Relaxed point defects in BaScCuTe3 (Cmcm)

Each is one defect in a periodic cell, named by the atoms that it adds and removes. Nearby atoms may have rearranged, and its site needn't be the most stable one. Unless it was free, the lattice is the bulk crystal's, which may come from another functional.

One Te vacancy (Ba8Cu8Sc8Te23, charge +2), loosely relaxed in r2SCAN:
47
Lattice="-6.5104 -7.4021 0 4.3403 0 11.0497 -10.8506 7.4021 0" pbc="T T T"
Te -10.832 -1.952 0.549
Te -8.696 5.428 0.535
Te -2.209 -1.917 0.577
Te -6.503 -6.425 2.749
Cu -15.189 -0.524 2.717
Te -13.005 0.925 2.736
Te -8.691 0.872 2.674
Te -4.354 0.892 2.69
Ba -10.826 3.684 2.732
Ba -6.527 3.701 2.683
Ba -4.262 -3.751 2.803
Ba -8.729 -3.736 2.819
Cu -10.851 -0.599 2.798
Cu -2.144 -0.523 2.793
Cu -6.517 0.28 3.892
Te -6.501 -2.055 4.912
Te -10.912 -2.04 4.95
Te -2.12 -1.987 4.944
Te -8.692 5.434 4.903
Sc -8.788 -0.119 5.546
Sc -13.042 -0.047 5.504
Sc 0.013 -0.021 5.505
Sc -4.251 -0.079 5.589
Te -10.834 1.891 6.021
Te -4.347 -5.49 6.102
Te -6.511 1.858 6.057
Te -2.174 1.934 6.057
Ba -2.102 -3.734 8.064
Ba -8.72 3.742 8.137
Cu -6.477 0.46 8.247
Cu -2.212 0.506 8.197
Ba -6.543 -3.736 8.269
Te -8.69 -0.995 8.29
Cu -10.846 0.537 8.254
Cu 2.194 0.548 8.334
Ba -4.328 3.664 8.263
Te -6.499 6.435 8.281
Te -4.315 -1.041 8.363
Te 0.006 -0.927 8.35
Te -4.151 -5.261 10.449
Te -10.861 2.006 10.428
Te -6.644 2.033 10.369
Te -2.165 1.77 10.495
Sc -4.649 0.203 10.949
Sc -12.95 -0.001 11.033
Sc -8.765 -0.009 11.034
Sc 0.352 0.256 10.956

One Ba vacancy (Ba7Cu8Sc8Te24, charge -2), loosely relaxed in r2SCAN:
47
Lattice="-6.5104 -7.4021 0 4.3403 0 11.0497 -10.8506 7.4021 0" pbc="T T T"
Sc -17.314 -0.018 0.006
Sc -13 -0.03 0.008
Sc -8.721 -0.02 0.029
Sc -4.37 -0.011 0.043
Te -6.541 -1.993 0.59
Te -2.152 -1.951 0.6
Te -10.882 -1.928 0.613
Te -8.663 5.489 0.573
Te -12.983 1.03 2.749
Ba -10.681 3.723 2.744
Te -6.548 -6.398 2.758
Ba -8.864 -3.694 2.755
Ba -4.328 -3.693 2.753
Cu -6.515 -0.587 2.789
Cu -15.167 -0.47 2.753
Cu -10.751 -0.456 2.793
Cu -2.256 -0.492 2.788
Te -8.585 1.016 2.753
Te -4.425 0.975 2.762
Te -2.143 -1.98 4.937
Te -10.87 -1.94 4.935
Te -8.657 5.491 4.921
Te -6.533 -2.02 4.95
Sc -13.008 -0.027 5.467
Sc -8.699 -0.021 5.463
Sc -4.354 -0.021 5.505
Sc 0.034 -0.026 5.522
Te -4.339 -5.432 6.091
Te -6.492 1.931 6.089
Te -2.176 1.935 6.084
Te -10.844 1.98 6.086
Ba -8.634 3.679 8.239
Ba -6.54 -3.726 8.318
Ba -2.181 -3.731 8.284
Te -8.681 -0.969 8.281
Te -4.338 -1.011 8.28
Te 0.004 -1.003 8.291
Cu -10.856 0.526 8.253
Cu -6.492 0.526 8.254
Cu -2.174 0.507 8.263
Cu 2.147 0.518 8.254
Ba -4.335 3.685 8.284
Te -6.515 6.441 8.271
Te -2.174 1.914 10.446
Te -10.83 1.97 10.444
Te -4.344 -5.472 10.464
Te -6.496 1.963 10.455

One Sc vacancy (Ba8Cu8Sc7Te24, charge -3), loosely relaxed in r2SCAN:
47
Lattice="-6.5104 -7.4021 0 4.3403 0 11.0497 -10.8506 7.4021 0" pbc="T T T"
Sc -13.079 0.017 0.046
Te -2.345 -2.001 0.614
Te -10.825 -1.928 0.612
Te -6.561 -1.941 0.596
Te -8.53 5.415 0.617
Ba -10.869 3.899 2.6
Te -6.537 -6.52 2.686
Ba -8.667 -3.795 2.697
Ba -4.377 -3.792 2.722
Cu -2.216 -0.555 2.784
Cu -15.147 -0.494 2.769
Cu -10.824 -0.51 2.803
Cu -6.575 -0.505 2.788
Te -12.974 1.004 2.812
Te -8.707 1.034 2.77
Te -4.382 0.96 2.766
Ba -6.469 3.735 2.778
Te -6.538 -1.965 4.939
Te -8.683 5.438 4.946
Te -10.803 -1.975 4.957
Te -2.205 -1.994 4.962
Sc -0.013 0.033 5.404
Sc -8.696 0.022 5.535
Sc -4.326 -0.025 5.511
Sc -13.008 -0.041 5.639
Te -4.341 -5.444 6.098
Te -10.823 1.992 6.088
Te -6.483 1.958 6.104
Te -2.216 1.972 6.088
Te -0.054 -1.008 8.23
Cu -2.202 0.509 8.243
Ba -6.539 -3.742 8.274
Te -8.64 -0.964 8.283
Te -4.315 -1.04 8.274
Cu -10.807 0.55 8.264
Cu -6.445 0.499 8.255
Cu 2.12 0.488 8.273
Ba -8.634 3.793 8.316
Ba -2.166 -3.901 8.448
Ba -4.365 3.79 8.35
Te -6.487 6.52 8.359
Te -4.496 -5.407 10.414
Te -6.464 1.936 10.446
Te -2.201 1.926 10.432
Te -10.683 1.987 10.44
Sc -4.342 -0.002 11.047
Sc 0.06 -0.02 10.999

One Sc vacancy (Ba8Cu8Sc7Te24, charge -2, atomic moments summing to 0.7 μB), loosely relaxed in r2SCAN:
47
Lattice="-6.5104 -7.4021 0 4.3403 0 11.0497 -10.8506 7.4021 0" pbc="T T T"
Sc -13.051 0.015 0.043
Te -6.562 -1.95 0.588
Te -2.347 -1.99 0.597
Te -10.819 -1.934 0.609
Te -8.518 5.425 0.604
Ba -10.856 3.905 2.597
Te -6.539 -6.554 2.669
Ba -8.661 -3.79 2.709
Ba -4.386 -3.789 2.726
Cu -2.227 -0.573 2.785
Cu -15.136 -0.501 2.762
Cu -10.818 -0.512 2.797
Cu -6.577 -0.519 2.781
Te -4.386 0.948 2.765
Te -12.966 0.997 2.808
Te -8.707 1.028 2.768
Ba -6.48 3.736 2.777
Te -6.537 -1.961 4.939
Te -10.806 -1.968 4.958
Te -2.208 -1.996 4.966
Te -8.679 5.449 4.951
Sc -0.018 0.034 5.412
Sc -8.691 0.022 5.532
Sc -4.333 -0.025 5.513
Sc -13.005 -0.041 5.633
Te -4.343 -5.453 6.091
Te -10.818 1.992 6.081
Te -6.487 1.957 6.106
Te -2.216 1.965 6.085
Te -0.06 -1.002 8.235
Cu -2.206 0.51 8.249
Ba -6.553 -3.743 8.267
Te -8.638 -0.953 8.281
Te -4.317 -1.034 8.277
Cu -6.445 0.511 8.263
Cu 2.11 0.498 8.281
Cu -10.794 0.572 8.263
Ba -8.645 3.787 8.317
Ba -4.35 3.785 8.337
Ba -2.155 -3.908 8.45
Te -6.484 6.554 8.38
Te -4.505 -5.429 10.44
Te -2.205 1.935 10.434
Te -6.465 1.943 10.455
Te -10.676 1.986 10.453
Sc -4.34 -0.001 11.047
Sc 0.023 -0.021 11.001

One interstitial Cu atom (Ba8Cu9Sc8Te24, charge +1), relaxed in r2SCAN:
49
Lattice="-6.5104 -7.4021 0 4.3403 0 11.0497 -10.8506 7.4021 0" pbc="T T T"
Sc -12.999 -0.052 0.045
Sc -4.315 -0.04 0.031
Sc -0.058 -0.014 0.001
Cu -8.682 2.733 0.527
Te -10.85 -1.983 0.577
Te -6.508 -1.965 0.574
Te -2.186 -1.981 0.604
Te -8.693 5.363 0.624
Cu -10.823 -0.476 2.719
Cu -6.507 -0.471 2.73
Te -4.333 0.994 2.746
Te -8.675 1.054 2.674
Te -6.5 -6.471 2.76
Ba -8.656 -3.704 2.762
Ba -4.346 -3.702 2.789
Cu -15.182 -0.568 2.813
Cu -2.178 -0.531 2.791
Te -13.031 0.953 2.764
Ba -10.923 3.755 2.92
Ba -6.434 3.777 2.906
Te -10.784 -1.869 4.938
Te -6.532 -1.889 4.916
Te -2.207 -1.932 4.986
Te -8.681 5.467 5.013
Sc -13.015 0.024 5.55
Sc -4.346 0.029 5.508
Sc -0.014 0.018 5.542
Sc -8.662 0.063 5.559
Te -4.332 -5.433 6.094
Te -10.849 1.982 6.116
Te -6.511 1.99 6.107
Te -2.167 1.982 6.081
Ba -6.5 -3.708 8.244
Cu -6.457 0.509 8.244
Cu -2.212 0.522 8.234
Ba -4.322 3.737 8.175
Ba -2.148 -3.733 8.327
Te -4.329 -1.001 8.256
Te -0.025 -0.951 8.304
Te -8.653 -0.942 8.296
Cu -10.862 0.513 8.262
Cu 2.158 0.52 8.257
Ba -8.725 3.712 8.316
Te -6.518 6.425 8.297
Te -6.528 1.949 10.429
Te -2.152 1.96 10.418
Te -4.346 -5.477 10.47
Te -10.837 1.866 10.497
Sc -4.333 -0.102 10.999

One interstitial Sc atom (Ba8Cu8Sc9Te24, charge +3), loosely relaxed in r2SCAN:
49
Lattice="-6.5104 -7.4021 0 4.3403 0 11.0497 -10.8506 7.4021 0" pbc="T T T"
Te -6.562 -1.969 0.448
Te -10.931 -1.974 0.51
Te -2.27 -1.968 0.463
Te -8.77 5.456 0.529
Ba -4.37 -4.004 2.527
Sc -6.589 -0.191 2.529
Cu -2.112 -0.602 2.629
Te -6.62 -6.438 2.676
Ba -8.7 -3.578 2.697
Cu -10.961 -0.618 2.719
Cu -15.287 -0.48 2.7
Te -13.047 0.902 2.693
Te -8.969 1.095 2.731
Te -4.222 1.19 2.681
Ba -10.971 3.841 2.707
Ba -6.613 3.921 2.759
Cu -4.247 -1.121 3.711
Te -6.439 -1.865 4.822
Te -10.873 -1.943 4.942
Te -8.784 5.501 4.908
Te -2.215 -1.902 4.98
Sc -0.001 0.093 5.439
Sc -13.109 0.023 5.469
Sc -8.87 0.091 5.551
Sc -4.344 0.37 5.83
Te -4.4 -5.379 6.042
Te -10.944 1.996 6.023
Te -6.624 2.039 6.077
Te -2.151 2.097 6.131
Ba -2.224 -3.741 8.221
Te -8.682 -0.969 8.198
Te -0.1 -0.915 8.165
Cu -10.865 0.482 8.155
Cu -6.516 0.555 8.248
Cu 2.062 0.577 8.23
Ba -8.788 3.769 8.231
Te -6.595 6.471 8.204
Te -4.386 -0.964 8.275
Cu -2.267 0.613 8.317
Ba -4.405 3.789 8.34
Ba -6.54 -3.724 8.352
Te -10.905 1.906 10.347
Te -4.346 -5.424 10.432
Te -6.651 1.997 10.411
Te -2.257 1.893 10.572
Sc 0.078 0.043 10.819
Sc -4.617 0.075 10.927
Sc -8.787 -0.014 10.972
Sc -6.544 7.375 10.953

Te in place of one Ba atom (Ba7Cu8Sc8Te25, charge +2), relaxed in r2SCAN:
48
Lattice="-6.5104 -7.4021 0 4.3403 0 11.0497 -10.8506 7.4021 0" pbc="T T T"
Sc -17.323 -0.014 0.013
Sc -12.971 0.045 0.072
Te -6.525 -1.978 0.491
Te -2.154 -1.941 0.582
Te -10.774 -1.803 0.635
Te -8.508 5.434 0.62
Ba -8.822 -3.715 2.691
Ba -4.394 -3.688 2.694
Cu -6.607 -0.582 2.709
Cu -15.174 -0.499 2.735
Te -8.808 0.784 2.705
Te -4.469 0.946 2.691
Ba -10.742 3.743 2.694
Te -6.551 -6.48 2.771
Cu -2.282 -0.534 2.792
Te -13.025 1.06 2.802
Cu -11.098 -0.628 2.865
Te -7.13 3.457 3.506
Te -6.529 -2.009 4.914
Te -2.167 -2.031 4.918
Te -8.43 5.463 4.943
Te -10.833 -1.971 5.017
Sc -4.325 -0.084 5.346
Sc -8.697 -0.102 5.546
Sc -0.235 0.079 5.528
Sc -12.798 0.091 5.551
Te -6.531 1.935 6.034
Te -4.362 -5.616 6.05
Te -10.731 2.021 6.089
Te -2.252 1.967 6.069
Ba -6.482 -3.743 8.226
Te -0.025 -1.022 8.205
Te -4.343 -0.913 8.164
Ba -2.176 -3.791 8.254
Te -8.647 -0.929 8.335
Cu 2.14 0.462 8.314
Cu -10.823 0.583 8.256
Cu -2.148 0.557 8.293
Ba -4.317 3.736 8.304
Te -6.454 6.463 8.302
Cu -6.497 0.458 8.416
Ba -8.667 3.718 8.372
Te -6.436 2.011 10.439
Te -2.096 1.996 10.45
Te -4.328 -5.48 10.462
Te -10.834 1.944 10.487
Sc -4.192 0.045 10.887
Sc 0.007 -0.022 10.969

Te in place of one Ba atom (Ba7Cu8Sc8Te25, charge -2), loosely relaxed in r2SCAN:
48
Lattice="-6.5104 -7.4021 0 4.3403 0 11.0497 -10.8506 7.4021 0" pbc="T T T"
Sc -6.491 -7.32 0.013
Sc -12.991 0.056 0.066
Te -6.506 -2.032 0.536
Te -8.694 5.688 0.522
Te -10.854 -1.893 0.594
Te -2.109 -1.917 0.563
Ba -4.297 -3.616 2.742
Te -8.609 0.744 2.749
Te -4.372 0.894 2.738
Te -7.344 3.193 2.728
Ba -10.605 3.765 2.722
Te -6.531 -6.318 2.764
Ba -8.884 -3.69 2.777
Cu -6.414 -0.718 2.793
Cu -11.135 -0.619 2.793
Cu -2.159 -0.494 2.772
Cu -15.179 -0.398 2.783
Te -13.005 1.115 2.775
Te -2.093 -1.955 4.934
Te -6.511 -2.054 4.997
Te -10.84 -1.891 4.98
Te -8.663 5.655 5.011
Sc -4.342 -0.037 5.453
Sc 0.035 0.043 5.514
Sc -12.989 0.065 5.521
Sc -8.617 -0.04 5.654
Te -4.308 -5.364 6.121
Te -6.468 1.902 6.111
Te -2.198 1.934 6.119
Te -10.749 2.003 6.087
Te -4.324 -1.074 8.228
Cu -10.761 0.567 8.248
Ba -8.599 3.733 8.233
Ba -6.541 -3.77 8.323
Ba -2.112 -3.728 8.27
Te 0.042 -0.969 8.274
Cu -6.441 0.508 8.261
Cu -2.19 0.473 8.31
Cu 2.197 0.553 8.265
Ba -4.322 3.7 8.267
Te -6.455 6.499 8.281
Te -8.635 -0.981 8.358
Te -2.169 1.904 10.438
Te -10.776 2.042 10.424
Te -4.358 -5.419 10.464
Te -6.433 1.974 10.451
Sc -4.297 -0.051 10.898
Sc -0.025 -0.022 11.042

Te in place of one Ba atom (Ba7Cu8Sc8Te25, charge -4), loosely relaxed in r2SCAN:
48
Lattice="-6.5104 -7.4021 0 4.3403 0 11.0497 -10.8506 7.4021 0" pbc="T T T"
Sc -6.471 -7.376 0.05
Sc -8.678 -0.019 0.026
Sc -4.37 -0.12 0.061
Te -2.065 -2.027 0.536
Te -10.926 -1.769 0.497
Te -6.598 -2.086 0.569
Te -8.642 5.643 0.553
Te -8.583 0.943 2.749
Te -12.954 1.137 2.747
Ba -10.474 3.741 2.729
Te -6.619 -6.343 2.784
Ba -9.252 -3.733 2.768
Ba -4.35 -3.643 2.753
Cu -6.621 -0.752 2.791
Cu -2.178 -0.691 2.761
Cu -10.77 -0.455 2.792
Cu -15.195 -0.343 2.76
Te -4.407 0.653 2.782
Te -6.203 3.572 2.761
Te -8.629 5.615 4.944
Te -6.612 -2.106 4.982
Te -2.078 -2.054 4.971
Te -10.895 -1.78 5.052
Sc -4.39 -0.126 5.536
Sc -8.667 0.003 5.468
Sc 0.024 -0.03 5.526
Sc -12.974 0.105 5.512
Te -6.45 1.95 6.002
Te -4.371 -5.381 6.131
Te -2.218 1.873 6.131
Te -10.802 2.067 6.1
Cu -6.48 0.554 8.177
Ba -8.597 3.714 8.168
Ba -4.314 3.704 8.246
Ba -2.186 -3.726 8.294
Te -4.383 -1.068 8.296
Te 0.006 -1.013 8.3
Te -8.667 -0.933 8.282
Cu 2.146 0.514 8.253
Cu -10.812 0.59 8.254
Te -6.476 6.511 8.293
Ba -6.601 -3.759 8.374
Cu -2.222 0.467 8.352
Te -6.453 2.031 10.384
Te -10.829 2.06 10.431
Te -4.389 -5.491 10.482
Te -2.157 1.903 10.502
Sc -8.631 0.112 11.014

Te in place of one Ba atom (Ba7Cu8Sc8Te25, charge +1, atomic moments summing to 0.7 μB), loosely relaxed in r2SCAN:
48
Lattice="-6.5104 -7.4021 0 4.3403 0 11.0497 -10.8506 7.4021 0" pbc="T T T"
Sc -10.803 7.383 0.049
Sc -12.932 -0.003 0.056
Te -6.5 -2.023 0.486
Te -10.838 -1.932 0.548
Te -2.136 -1.956 0.599
Te -8.519 5.417 0.662
Ba -8.84 -3.697 2.703
Ba -4.351 -3.715 2.703
Cu -6.541 -0.651 2.725
Cu -15.216 -0.444 2.743
Te -8.774 0.684 2.686
Te -4.48 0.97 2.687
Ba -10.743 3.673 2.717
Te -6.574 -6.426 2.774
Cu -11.067 -0.68 2.792
Cu -2.3 -0.501 2.788
Te -13.007 1.031 2.785
Te -7.324 3.674 3.524
Te -6.499 -2.032 4.926
Te -2.155 -2.011 4.908
Te -10.826 -1.945 5.015
Te -8.452 5.671 5.048
Sc -4.337 -0.058 5.335
Sc -8.664 -0.106 5.494
Sc -0.198 0.069 5.52
Sc -12.739 0.146 5.569
Te -6.562 1.977 5.979
Te -4.34 -5.554 6.092
Te -2.233 1.972 6.057
Te -10.683 2.077 6.08
Te -4.361 -0.936 8.148
Te -0.02 -1.013 8.227
Cu -10.822 0.591 8.202
Ba -2.193 -3.77 8.277
Ba -6.493 -3.748 8.287
Te -8.669 -0.939 8.31
Cu -6.526 0.469 8.346
Cu -2.17 0.538 8.262
Cu 2.149 0.47 8.322
Ba -4.303 3.697 8.283
Te -6.435 6.475 8.334
Ba -8.641 3.735 8.407
Te -2.14 1.928 10.443
Te -6.43 1.965 10.436
Te -4.325 -5.487 10.479
Te -10.808 1.92 10.478
Sc -4.244 -0.047 10.923
Sc 0.005 -0.033 10.991

Te in place of one Ba atom (Ba7Cu8Sc8Te25, charge -1, atomic moments summing to 0.6 μB), loosely relaxed in r2SCAN:
48
Lattice="-6.5104 -7.4021 0 4.3403 0 11.0497 -10.8506 7.4021 0" pbc="T T T"
Sc -6.48 -7.346 0.026
Sc -4.332 -0.035 0.003
Sc -12.959 0.051 0.066
Te -6.504 -2.021 0.531
Te -10.812 -1.877 0.587
Te -2.109 -1.94 0.565
Te -8.637 5.592 0.557
Ba -4.317 -3.633 2.742
Te -8.637 0.747 2.723
Te -4.381 0.91 2.729
Te -6.544 -6.35 2.767
Ba -8.861 -3.705 2.771
Cu -11.178 -0.661 2.79
Cu -6.429 -0.704 2.782
Cu -2.195 -0.512 2.77
Cu -15.2 -0.431 2.769
Te -13.021 1.094 2.778
Te -7.362 3.225 2.805
Ba -10.702 3.78 2.76
Te -2.107 -1.949 4.946
Te -6.513 -2.03 4.988
Te -10.818 -1.891 4.976
Te -8.644 5.642 5.008
Sc -4.323 -0.028 5.426
Sc -12.953 0.064 5.53
Sc 0.03 0.054 5.525
Sc -8.615 -0.026 5.647
Te -4.299 -5.381 6.118
Te -2.186 1.95 6.114
Te -10.747 2.011 6.089
Te -6.476 1.95 6.053
Te -4.328 -1.021 8.202
Cu -6.479 0.532 8.22
Cu -10.775 0.57 8.248
Ba -6.51 -3.754 8.317
Ba -2.116 -3.732 8.282
Te 0.027 -0.963 8.281
Cu -2.186 0.504 8.317
Cu 2.194 0.54 8.262
Ba -8.611 3.744 8.26
Ba -4.31 3.715 8.257
Te -6.452 6.49 8.298
Te -8.637 -0.969 8.35
Te -10.781 2.002 10.448
Te -6.433 1.973 10.424
Te -4.337 -5.443 10.471
Te -2.15 1.937 10.465
Sc -4.266 -0.033 10.876

Te in place of one Cu atom (Ba8Cu7Sc8Te25, charge +3), loosely relaxed in r2SCAN:
48
Lattice="-6.5104 -7.4021 0 4.3403 0 11.0497 -10.8506 7.4021 0" pbc="T T T"
Sc -13.105 0.009 0.009
Te -10.936 -2 0.525
Te -2.127 -1.974 0.509
Te -8.683 5.448 0.57
Te -6.447 -1.816 0.685
Ba -4.246 -3.725 2.738
Ba -8.693 -3.509 2.739
Te -9.215 0.848 2.73
Te -13.049 0.983 2.746
Ba -6.579 3.663 2.725
Ba -10.856 3.824 2.736
Te -6.46 -6.372 2.764
Cu -11.225 -0.801 2.795
Cu -1.812 -0.713 2.752
Cu -15.183 -0.492 2.759
Te -3.804 0.933 2.772
Te -6.497 -0.017 2.894
Te -6.47 -1.978 4.932
Te -8.684 5.444 4.925
Te -10.946 -2.057 5.006
Te -2.129 -1.973 4.984
Sc -13.082 -0.008 5.529
Sc 0.062 0.002 5.492
Sc -8.921 -0.031 5.646
Sc -4.08 0.071 5.65
Te -6.52 1.817 5.929
Te -4.384 -5.416 6.119
Te -10.888 1.951 6.062
Te -2.083 2.025 6.191
Ba -2.137 -3.765 8.17
Cu -10.825 0.521 8.231
Cu -6.481 0.483 8.16
Ba -8.694 3.712 8.179
Te -8.679 -1.006 8.288
Te -4.326 -1.031 8.284
Te -0.004 -0.951 8.296
Cu 2.148 0.557 8.323
Ba -4.363 3.7 8.314
Te -6.521 6.463 8.285
Cu -2.216 0.534 8.353
Ba -6.537 -3.79 8.48
Te -6.588 1.948 10.342
Te -10.847 1.985 10.42
Te -4.218 -5.375 10.5
Te -2.195 1.869 10.602
Sc -4.552 0.05 10.93
Sc 0.24 0.064 10.939
Sc -12.954 0.004 11.047

Te in place of one Cu atom (Ba8Cu7Sc8Te25, charge +2, atomic moments summing to 0.6 μB), relaxed in r2SCAN:
48
Lattice="-6.5104 -7.4021 0 4.3403 0 11.0497 -10.8506 7.4021 0" pbc="T T T"
Sc -13.102 0.019 0.022
Te -10.92 -1.96 0.522
Te -2.151 -1.952 0.522
Te -8.707 5.449 0.537
Te -6.435 -1.673 0.724
Cu -15.206 -0.517 2.717
Ba -6.575 3.698 2.661
Ba -10.874 3.784 2.703
Te -6.463 -6.376 2.768
Ba -4.31 -3.682 2.79
Ba -8.65 -3.417 2.775
Cu -11.268 -0.763 2.797
Cu -1.796 -0.739 2.782
Te -9.233 0.85 2.751
Te -13.097 0.997 2.757
Te -3.699 1.001 2.763
Te -6.407 0.198 2.931
Te -8.698 5.419 4.897
Te -10.964 -2.075 4.996
Te -2.118 -2.023 4.993
Te -6.494 -2.126 5.15
Sc -13.081 -0.04 5.53
Sc 0.045 -0.02 5.504
Sc -8.85 -0.116 5.625
Sc -4.181 -0.064 5.614
Te -6.521 1.802 5.917
Te -10.873 1.9 6.05
Te -4.361 -5.473 6.117
Te -2.134 1.923 6.145
Ba -2.143 -3.774 8.164
Cu -6.487 0.467 8.166
Ba -8.685 3.686 8.173
Ba -4.36 3.677 8.248
Te -8.696 -0.994 8.316
Te -4.308 -1.025 8.326
Te 0.01 -0.966 8.311
Cu -10.857 0.523 8.251
Cu -2.175 0.514 8.335
Cu 2.173 0.529 8.335
Te -6.515 6.429 8.289
Ba -6.516 -3.762 8.377
Te -6.583 1.959 10.335
Te -10.856 1.997 10.429
Te -4.216 -5.35 10.472
Te -2.193 1.94 10.517
Sc -12.974 0.013 11.046
Sc -4.506 0.096 10.961
Sc 0.217 0.127 10.951

Te in place of one Sc atom (Ba8Cu8Sc7Te25, charge +1), relaxed in r2SCAN:
48
Lattice="-6.5104 -7.4021 0 4.3403 0 11.0497 -10.8506 7.4021 0" pbc="T T T"
Sc -4.437 -0.013 0.025
Te 0 -0.001 -0.001
Te -2.206 -1.989 0.537
Te -10.851 -1.956 0.593
Te -6.533 -1.977 0.579
Te -8.625 5.491 0.605
Te -12.987 1.011 2.735
Te -6.529 -6.46 2.802
Ba -8.695 -3.696 2.765
Ba -4.365 -3.696 2.808
Cu -2.236 -0.58 2.796
Cu -10.839 -0.52 2.79
Cu -6.519 -0.53 2.759
Te -8.677 0.984 2.751
Te -4.352 0.952 2.763
Ba -6.483 3.694 2.822
Ba -10.832 3.757 2.783
Cu -15.113 -0.507 2.864
Te -6.533 -1.949 4.948
Te -2.185 -1.992 4.965
Te -10.85 -1.937 4.971
Te -8.644 5.454 4.999
Sc -13.002 0.056 5.435
Sc -8.68 0.021 5.514
Sc -4.34 -0.022 5.532
Sc -0.018 -0.057 5.612
Te -4.376 -5.454 6.047
Te -6.488 1.949 6.097
Te -2.17 1.934 6.076
Te -10.837 1.991 6.084
Ba -6.54 -3.69 8.222
Cu 2.094 0.507 8.183
Ba -8.657 3.69 8.238
Te -6.49 6.462 8.245
Ba -2.189 -3.757 8.26
Te -8.669 -0.955 8.284
Te -4.344 -0.982 8.293
Te -0.034 -1.011 8.312
Cu -6.507 0.528 8.28
Cu -2.181 0.52 8.256
Cu -10.784 0.578 8.251
Ba -4.327 3.696 8.282
Te -4.395 -5.491 10.444
Te -10.817 1.988 10.512
Te -6.49 1.974 10.463
Te -2.168 1.956 10.453
Sc -8.584 0.012 11.023
Sc -4.341 0 11.048

Te in place of one Sc atom (Ba8Cu8Sc7Te25, charge -1), loosely relaxed in r2SCAN:
48
Lattice="-6.5104 -7.4021 0 4.3403 0 11.0497 -10.8506 7.4021 0" pbc="T T T"
Te -2.646 -2.071 0.524
Te -8.16 5.386 0.539
Te -10.828 -1.875 0.56
Te -6.573 -1.914 0.574
Te -10.832 6.479 0.867
Ba -8.707 -3.652 2.618
Cu -2.277 -0.61 2.705
Cu -15.14 -0.528 2.693
Te -8.653 1.001 2.74
Ba -10.854 3.677 2.731
Ba -4.404 -3.766 2.818
Cu -10.831 -0.466 2.758
Cu -6.497 -0.513 2.774
Te -13.019 0.999 2.791
Te -4.346 0.983 2.768
Ba -6.435 3.686 2.887
Te -6.578 -6.415 2.956
Te -6.54 -1.955 4.933
Te -2.2 -2.002 4.928
Te -10.792 -1.93 4.927
Te -8.698 5.446 4.906
Sc -8.678 0.046 5.502
Sc -4.328 -0.028 5.522
Sc -13.005 -0.04 5.606
Sc -0.015 -0.07 5.675
Te -2.171 1.961 6.041
Te -4.374 -5.497 6.106
Te -6.468 1.949 6.103
Te -10.853 1.969 6.073
Te -8.618 -0.887 8.247
Cu -2.171 0.547 8.2
Ba -8.647 3.742 8.196
Ba -4.327 3.827 8.192
Ba -6.522 -3.686 8.259
Te -4.303 -0.997 8.27
Te -0.095 -1.049 8.314
Cu 2.069 0.449 8.273
Cu -10.842 0.542 8.27
Cu -6.428 0.561 8.319
Te -6.513 6.483 8.309
Ba -2.202 -3.926 8.426
Te -4.521 -5.423 10.412
Te -10.689 2.01 10.437
Te -2.238 2.002 10.383
Te -6.395 2.097 10.44
Sc -4.341 0.041 11.012
Sc -0.102 0.128 11.014
Sc -8.558 0.205 10.985

Te in place of one Sc atom (Ba8Cu8Sc7Te25, charge -3), loosely relaxed in r2SCAN:
48
Lattice="-6.5104 -7.4021 0 4.3403 0 11.0497 -10.8506 7.4021 0" pbc="T T T"
Te -11.14 5.753 0.418
Te -3.083 -2.09 0.503
Te -10.827 -1.941 0.618
Te -6.627 -1.939 0.571
Te -8.207 5.392 0.743
Cu -1.906 -0.706 2.596
Ba -8.657 -3.72 2.703
Te -8.606 0.98 2.737
Te -4.301 0.951 2.736
Te -12.936 1.074 2.718
Te -6.48 -6.337 2.775
Cu -10.799 -0.46 2.789
Cu -6.448 -0.515 2.772
Cu -15.115 -0.388 2.85
Ba -10.712 3.649 2.904
Ba -6.386 3.666 2.925
Ba -4.413 -3.786 3.005
Te -10.77 -1.903 4.945
Te -2.15 -1.901 4.885
Te -6.539 -1.906 4.963
Te -8.641 5.517 4.969
Sc -12.959 0.072 5.444
Sc 0.023 0.108 5.401
Sc -8.661 0.081 5.522
Sc -4.335 0.054 5.482
Te -4.31 -5.396 6.145
Te -10.751 2.03 6.15
Te -2.234 2.034 6.084
Te -6.489 1.998 6.174
Te -6.513 6.594 8.074
Te -4.298 -1.051 8.222
Te -8.613 -0.974 8.242
Te -0.12 -0.933 8.158
Ba -6.525 -3.725 8.27
Cu -10.773 0.492 8.292
Cu -6.419 0.474 8.327
Cu 2.064 0.497 8.344
Cu -2.25 0.582 8.253
Ba -4.429 3.905 8.341
Ba -2.147 -3.935 8.484
Ba -8.651 3.881 8.472
Te -10.729 1.891 10.448
Te -6.433 1.945 10.445
Te -2.328 2.046 10.398
Te -4.528 -5.41 10.452
Sc -0.187 0.197 10.875
Sc -4.374 -0.022 10.977
Sc -8.632 0.091 10.982
